Relaxed structures from a DFT study of CH3NCH2 adsorbed on N-terminated ε-TaN(10-11)

They can include metastable forms and reference structures, such as a clean host or a free molecule. Learned potentials proposed many of the starting structures, and made any amorphous part.

A slab (C2H5N49Ta48), relaxed in rev-vdW-DF2 with the first 56 atoms held:
104
Lattice="10.7408 0 0 0 10.4199 0 0 0 25" pbc="T T F"
N 3.712 1.023 6
N 9.083 3.628 6
N 3.712 6.233 6
N 9.083 8.838 6
Ta 5.541 0 6.553
Ta 0.17 2.605 6.553
Ta 5.541 5.21 6.553
Ta 0.17 7.815 6.553
Ta 2.224 0 6.961
N 7.594 0.559 6.961
Ta 7.594 2.605 6.961
N 2.224 3.164 6.961
Ta 2.224 5.21 6.961
N 7.594 5.769 6.961
Ta 7.594 7.815 6.961
N 2.224 8.374 6.961
Ta 9.648 0 7.369
Ta 4.277 2.605 7.369
Ta 9.648 5.21 7.369
Ta 4.277 7.815 7.369
N 0.735 1.023 7.922
N 6.106 3.628 7.922
N 0.735 6.233 7.922
N 6.106 8.838 7.922
N 5.292 1.023 8.447
N 10.662 3.628 8.447
N 5.292 6.233 8.447
N 10.662 8.838 8.447
Ta 7.12 0 9
Ta 1.75 2.605 9
Ta 7.12 5.21 9
Ta 1.75 7.815 9
Ta 3.803 0 9.408
N 9.174 0.559 9.408
Ta 9.174 2.605 9.408
N 3.803 3.164 9.408
Ta 3.803 5.21 9.408
N 9.174 5.769 9.408
Ta 9.174 7.815 9.408
N 3.803 8.374 9.408
Ta 0.486 0 9.816
Ta 5.857 2.605 9.816
Ta 0.486 5.21 9.816
Ta 5.857 7.815 9.816
N 2.315 1.023 10.369
N 7.685 3.628 10.369
N 2.315 6.233 10.369
N 7.685 8.838 10.369
N 6.872 1.023 10.894
N 1.501 3.628 10.894
N 6.872 6.233 10.894
N 1.501 8.838 10.894
Ta 8.7 0 11.447
Ta 3.33 2.605 11.447
Ta 8.7 5.21 11.447
Ta 3.33 7.815 11.447
Ta 0.013 7.809 11.841
Ta 5.397 10.394 11.844
N 0.012 0.563 11.86
Ta 0.019 2.6 11.859
N 5.377 3.158 11.861
Ta 5.382 5.199 11.86
N 0.016 5.768 11.858
N 5.383 8.355 11.853
Ta 2.065 0.006 12.272
Ta 7.428 2.603 12.276
Ta 2.069 5.214 12.27
Ta 7.437 7.811 12.259
N 3.92 1.008 12.794
N 9.272 3.63 12.8
N 3.883 6.241 12.791
N 9.273 8.842 12.793
N 8.42 1.004 13.337
N 8.413 6.214 13.321
N 3.043 8.817 13.317
N 3.065 3.577 13.351
Ta 10.35 0.037 13.942
Ta 4.98 2.574 13.927
Ta 10.345 5.244 13.94
Ta 4.968 7.784 13.925
Ta 6.889 10.371 14.249
N 1.649 0.617 14.345
N 7.001 3.203 14.346
Ta 6.87 5.219 14.262
N 1.589 5.851 14.265
Ta 1.486 7.839 14.257
N 6.999 8.364 14.313
Ta 1.52 2.633 14.391
Ta 9.102 2.65 14.602
Ta 3.666 5.151 14.643
Ta 9.097 7.851 14.592
Ta 3.742 10.397 14.585
N 5.404 0.891 15.144
N 5.37 6.158 15.14
N 10.686 3.627 15.195
N 10.734 8.805 15.161
N 2.703 3.835 16.025
C 4.113 3.471 16.086
H 4.316 2.402 16.249
H 4.677 4.042 16.848
H 1.158 4.814 17.069
C 2.071 4.244 17.285
H 1.796 3.365 17.893
H 2.761 4.869 17.879

A slab (C2H5N49Ta48), relaxed in rev-vdW-DF2 with the first 56 atoms held:
104
Lattice="10.7408 0 0 0 10.4199 0 0 0 25" pbc="T T F"
N 3.712 1.023 6
N 9.083 3.628 6
N 3.712 6.233 6
N 9.083 8.838 6
Ta 5.541 0 6.553
Ta 0.17 2.605 6.553
Ta 5.541 5.21 6.553
Ta 0.17 7.815 6.553
Ta 2.224 0 6.961
N 7.594 0.559 6.961
Ta 7.594 2.605 6.961
N 2.224 3.164 6.961
Ta 2.224 5.21 6.961
N 7.594 5.769 6.961
Ta 7.594 7.815 6.961
N 2.224 8.374 6.961
Ta 9.648 0 7.369
Ta 4.277 2.605 7.369
Ta 9.648 5.21 7.369
Ta 4.277 7.815 7.369
N 0.735 1.023 7.922
N 6.106 3.628 7.922
N 0.735 6.233 7.922
N 6.106 8.838 7.922
N 5.292 1.023 8.447
N 10.662 3.628 8.447
N 5.292 6.233 8.447
N 10.662 8.838 8.447
Ta 7.12 0 9
Ta 1.75 2.605 9
Ta 7.12 5.21 9
Ta 1.75 7.815 9
Ta 3.803 0 9.408
N 9.174 0.559 9.408
Ta 9.174 2.605 9.408
N 3.803 3.164 9.408
Ta 3.803 5.21 9.408
N 9.174 5.769 9.408
Ta 9.174 7.815 9.408
N 3.803 8.374 9.408
Ta 0.486 0 9.816
Ta 5.857 2.605 9.816
Ta 0.486 5.21 9.816
Ta 5.857 7.815 9.816
N 2.315 1.023 10.369
N 7.685 3.628 10.369
N 2.315 6.233 10.369
N 7.685 8.838 10.369
N 6.872 1.023 10.894
N 1.501 3.628 10.894
N 6.872 6.233 10.894
N 1.501 8.838 10.894
Ta 8.7 0 11.447
Ta 3.33 2.605 11.447
Ta 8.7 5.21 11.447
Ta 3.33 7.815 11.447
Ta 5.385 5.202 11.843
Ta 0.025 7.79 11.847
Ta 5.381 10.417 11.85
N 0.007 0.553 11.855
Ta 0.016 2.591 11.858
N 5.386 3.161 11.859
N 0.01 5.75 11.855
N 5.381 8.378 11.858
Ta 7.438 2.606 12.269
Ta 2.065 5.21 12.26
Ta 7.436 7.819 12.271
Ta 2.051 10.417 12.276
N 3.898 1.026 12.8
N 9.259 3.623 12.797
N 3.903 6.236 12.792
N 9.288 8.823 12.799
N 3.043 3.615 13.318
N 8.412 6.21 13.315
N 3.044 8.817 13.338
N 8.442 0.986 13.352
Ta 4.972 2.631 13.941
Ta 10.33 5.185 13.928
Ta 4.975 7.846 13.938
Ta 10.335 10.369 13.946
N 1.619 0.597 14.335
Ta 1.505 2.62 14.251
N 6.961 3.233 14.283
Ta 6.859 5.231 14.262
N 1.627 5.771 14.315
Ta 1.509 7.777 14.259
N 7.015 8.417 14.335
Ta 6.889 0.014 14.351
Ta 3.737 0.046 14.602
Ta 3.723 5.248 14.593
Ta 9.109 7.783 14.595
Ta 9.001 2.606 14.652
N 0.003 3.557 15.132
N 5.336 1.015 15.193
N 5.363 6.195 15.162
N 0.013 8.708 15.17
N 9.678 0.924 15.796
C 8.241 0.873 16.099
H 0.832 1.176 16.722
H 7.941 1.82 16.656
H 7.995 0.082 16.834
C 10.525 0.989 16.993
H 10.483 0.021 17.521
H 10.189 1.791 17.672

A slab (C2H5N49Ta48), relaxed in rev-vdW-DF2 with the first 56 atoms held:
104
Lattice="10.7408 0 0 0 10.4199 0 0 0 25" pbc="T T F"
N 3.712 1.023 6
N 9.083 3.628 6
N 3.712 6.233 6
N 9.083 8.838 6
Ta 5.541 0 6.553
Ta 0.17 2.605 6.553
Ta 5.541 5.21 6.553
Ta 0.17 7.815 6.553
Ta 2.224 0 6.961
N 7.594 0.559 6.961
Ta 7.594 2.605 6.961
N 2.224 3.164 6.961
Ta 2.224 5.21 6.961
N 7.594 5.769 6.961
Ta 7.594 7.815 6.961
N 2.224 8.374 6.961
Ta 9.648 0 7.369
Ta 4.277 2.605 7.369
Ta 9.648 5.21 7.369
Ta 4.277 7.815 7.369
N 0.735 1.023 7.922
N 6.106 3.628 7.922
N 0.735 6.233 7.922
N 6.106 8.838 7.922
N 5.292 1.023 8.447
N 10.662 3.628 8.447
N 5.292 6.233 8.447
N 10.662 8.838 8.447
Ta 7.12 0 9
Ta 1.75 2.605 9
Ta 7.12 5.21 9
Ta 1.75 7.815 9
Ta 3.803 0 9.408
N 9.174 0.559 9.408
Ta 9.174 2.605 9.408
N 3.803 3.164 9.408
Ta 3.803 5.21 9.408
N 9.174 5.769 9.408
Ta 9.174 7.815 9.408
N 3.803 8.374 9.408
Ta 0.486 0 9.816
Ta 5.857 2.605 9.816
Ta 0.486 5.21 9.816
Ta 5.857 7.815 9.816
N 2.315 1.023 10.369
N 7.685 3.628 10.369
N 2.315 6.233 10.369
N 7.685 8.838 10.369
N 6.872 1.023 10.894
N 1.501 3.628 10.894
N 6.872 6.233 10.894
N 1.501 8.838 10.894
Ta 8.7 0 11.447
Ta 3.33 2.605 11.447
Ta 8.7 5.21 11.447
Ta 3.33 7.815 11.447
Ta 0.01 2.602 11.85
Ta 0.014 7.807 11.842
Ta 5.396 10.395 11.847
N 0.011 0.563 11.858
N 5.377 3.158 11.855
Ta 5.386 5.196 11.858
N 0.015 5.766 11.859
N 5.38 8.355 11.855
Ta 2.066 0.004 12.271
Ta 7.422 2.602 12.276
Ta 2.067 5.211 12.269
Ta 7.435 7.814 12.26
N 3.917 1.008 12.799
N 9.268 3.631 12.8
N 3.888 6.228 12.797
N 9.273 8.841 12.792
N 8.415 1.002 13.338
N 8.414 6.22 13.318
N 3.041 8.815 13.315
N 3.072 3.591 13.353
Ta 10.345 0.031 13.938
Ta 4.965 2.555 13.946
Ta 10.342 5.236 13.941
Ta 4.96 7.79 13.928
N 1.644 0.602 14.335
N 6.99 3.202 14.335
Ta 6.875 5.225 14.251
N 1.59 5.84 14.282
Ta 1.488 7.837 14.262
N 6.998 8.376 14.315
Ta 6.879 10.382 14.258
Ta 1.519 2.618 14.351
Ta 9.108 2.651 14.602
Ta 9.093 7.853 14.593
Ta 3.738 10.388 14.595
Ta 3.63 5.212 14.652
N 5.373 6.161 15.132
N 5.384 0.893 15.17
N 10.707 3.62 15.193
N 10.733 8.8 15.162
N 4.308 3.53 15.796
C 2.869 3.481 16.096
H 2.569 4.438 16.638
H 6.196 3.807 16.725
H 2.621 2.703 16.845
C 5.152 3.596 16.994
H 5.126 2.623 17.513
H 4.8 4.386 17.679

A slab (C2H5N49Ta48), relaxed in rev-vdW-DF2 with the first 56 atoms held:
104
Lattice="10.7408 0 0 0 10.4199 0 0 0 25" pbc="T T F"
N 3.712 1.023 6
N 9.083 3.628 6
N 3.712 6.233 6
N 9.083 8.838 6
Ta 5.541 0 6.553
Ta 0.17 2.605 6.553
Ta 5.541 5.21 6.553
Ta 0.17 7.815 6.553
Ta 2.224 0 6.961
N 7.594 0.559 6.961
Ta 7.594 2.605 6.961
N 2.224 3.164 6.961
Ta 2.224 5.21 6.961
N 7.594 5.769 6.961
Ta 7.594 7.815 6.961
N 2.224 8.374 6.961
Ta 9.648 0 7.369
Ta 4.277 2.605 7.369
Ta 9.648 5.21 7.369
Ta 4.277 7.815 7.369
N 0.735 1.023 7.922
N 6.106 3.628 7.922
N 0.735 6.233 7.922
N 6.106 8.838 7.922
N 5.292 1.023 8.447
N 10.662 3.628 8.447
N 5.292 6.233 8.447
N 10.662 8.838 8.447
Ta 7.12 0 9
Ta 1.75 2.605 9
Ta 7.12 5.21 9
Ta 1.75 7.815 9
Ta 3.803 0 9.408
N 9.174 0.559 9.408
Ta 9.174 2.605 9.408
N 3.803 3.164 9.408
Ta 3.803 5.21 9.408
N 9.174 5.769 9.408
Ta 9.174 7.815 9.408
N 3.803 8.374 9.408
Ta 0.486 0 9.816
Ta 5.857 2.605 9.816
Ta 0.486 5.21 9.816
Ta 5.857 7.815 9.816
N 2.315 1.023 10.369
N 7.685 3.628 10.369
N 2.315 6.233 10.369
N 7.685 8.838 10.369
N 6.872 1.023 10.894
N 1.501 3.628 10.894
N 6.872 6.233 10.894
N 1.501 8.838 10.894
Ta 8.7 0 11.447
Ta 3.33 2.605 11.447
Ta 8.7 5.21 11.447
Ta 3.33 7.815 11.447
Ta 5.384 5.204 11.841
Ta 0.027 7.789 11.844
N 0.006 0.553 11.861
Ta 0.012 2.595 11.859
N 5.386 3.163 11.858
N 0.012 5.75 11.853
N 5.382 8.378 11.86
Ta 5.389 10.415 11.859
Ta 7.439 2.609 12.269
Ta 2.067 5.206 12.259
Ta 7.436 7.821 12.272
Ta 2.058 10.418 12.276
N 3.902 1.026 12.8
N 9.253 3.636 12.791
N 3.903 6.237 12.793
N 9.29 8.824 12.794
N 3.043 3.609 13.321
N 8.413 6.212 13.318
N 3.05 8.819 13.337
N 8.435 0.972 13.351
Ta 4.975 2.639 13.94
Ta 10.338 5.179 13.925
Ta 4.98 7.852 13.942
Ta 10.35 10.389 13.927
Ta 1.519 7.766 14.249
N 1.63 0.598 14.346
Ta 1.5 2.614 14.263
N 6.96 3.246 14.265
Ta 6.856 5.235 14.257
N 1.629 5.759 14.313
N 7.02 8.432 14.345
Ta 6.891 0.028 14.392
Ta 3.731 0.045 14.602
Ta 9.037 2.546 14.643
Ta 3.727 5.247 14.592
Ta 9.113 7.792 14.585
N 0 3.553 15.14
N 0.033 8.706 15.144
N 5.316 1.022 15.195
N 5.364 6.2 15.161
N 8.073 1.231 16.025
C 9.483 0.865 16.087
H 9.684 10.216 16.25
H 10.047 1.436 16.848
H 6.53 2.215 17.068
C 7.441 1.642 17.285
H 7.162 0.764 17.892
H 8.133 2.264 17.879
